Relaxed crystal structures

Ti8C3N4 (C2/m), relaxed in r2SCAN:
{"group": "C2/m", "cell": {"a": 8.531, "b": 8.537, "c": 6.026, "beta": 134.93}, "sites": [["Ti", "4g", 0, 0.2479, 0], ["Ti", "4h", 0, 0.2576, 0.5], ["Ti", "4i", 0.2574, 0, 0.4991], ["Ti", "4i", 0.2585, 0, 0.0147], ["C", "2a", 0, 0, 0], ["C", "4e", 0.25, 0.25, 0], ["N", "2b", 0, 0.5, 0], ["N", "2d", 0, 0.5, 0.5], ["N", "4f", 0.25, 0.25, 0.5]]}

Ti6AlC4 (Pmma), relaxed in r2SCAN:
{"group": "Pmma", "cell": {"a": 33.639, "b": 3.066, "c": 5.282}, "sites": [["C", "2a", 0, 0, 0], ["C", "2d", 0, 0.5, 0.5], ["Ti", "4i", 0.0361, 0, 0.3237], ["Ti", "4j", 0.0352, 0.5, 0.8405], ["C", "4j", 0.0739, 0.5, 0.1636], ["Ti", "4i", 0.1112, 0, 0.0089], ["Ti", "4j", 0.1133, 0.5, 0.4862], ["C", "4i", 0.1488, 0, 0.3305], ["C", "4j", 0.1487, 0.5, 0.8272], ["Ti", "4i", 0.1815, 0, 0.6668], ["Ti", "4j", 0.1826, 0.5, 0.1607], ["Al", "2e", 0.25, 0, -0.0048], ["Al", "2f", 0.25, 0.5, 0.5]]}

Ti5TaC5 (C2/m), relaxed in r2SCAN:
{"group": "C2/m", "cell": {"a": 9.733, "b": 4.349, "c": 6.159, "beta": 108.47}, "sites": [["Ti", "2a", 0, 0, 0], ["Ti", "4i", 0.3218, 0, 0.1693], ["Ti", "4i", 0.3289, 0, 0.6536], ["Ta", "2c", 0, 0, 0.5], ["C", "2d", 0, 0.5, 0.5], ["C", "4i", 0.1675, 0, 0.3305], ["C", "4i", 0.1679, 0, 0.8382]]}

Ti5TaC5 (Cm), relaxed in r2SCAN:
{"group": "Cm", "cell": {"a": 5.345, "b": 9.257, "c": 5.325, "beta": 109.67}, "sites": [["Ta", "2a", 0.745, 0, 0.255], ["Ti", "2a", 0.2718, 0, 0.7272], ["Ti", "4b", 0.2684, 0.1759, 0.2462], ["Ti", "4b", 0.7459, 0.1772, 0.7389], ["C", "4b", 0.0055, 0.3323, -0.0087], ["C", "4b", 0.0083, 0.1671, 0.494], ["C", "2a", 0.0072, 0.5, 0.4924]]}

Ti5WC6 (C2/m), relaxed in r2SCAN:
{"group": "C2/m", "cell": {"a": 5.297, "b": 9.177, "c": 5.298, "beta": 109.47}, "sites": [["Ti", "2a", 0, 0, 0], ["Ti", "4g", 0, 0.3316, 0], ["Ti", "4h", 0, 0.1665, 0.5], ["W", "2d", 0, 0.5, 0.5], ["C", "4i", 0.251, 0, 0.7491], ["C", "8j", 0.2491, 0.3339, 0.7487]]}

ScTi2O5 (C2/c), relaxed in r2SCAN:
{"group": "C2/c", "cell": {"a": 10.142, "b": 5.253, "c": 7.156, "beta": 110.97}, "sites": [["Sc", "4a", 0, 0, 0], ["Ti", "8f", 0.1312, 0.4986, 0.218], ["O", "4e", 0, 0.212, 0.25], ["O", "8f", 0.0799, 0.3491, 0.9428], ["O", "8f", 0.1958, 0.1682, 0.6687]]}

ScTi2O5 (Cmcm), relaxed in r2SCAN:
{"group": "Cmcm", "cell": {"a": 3.831, "b": 9.908, "c": 10.168}, "sites": [["Sc", "4c", 0, 0.1977, 0.25], ["Ti", "8f", 0, 0.1351, 0.5604], ["O", "4c", 0, 0.7757, 0.25], ["O", "8f", 0, 0.0446, 0.1128], ["O", "8f", 0, 0.3085, 0.0668]]}
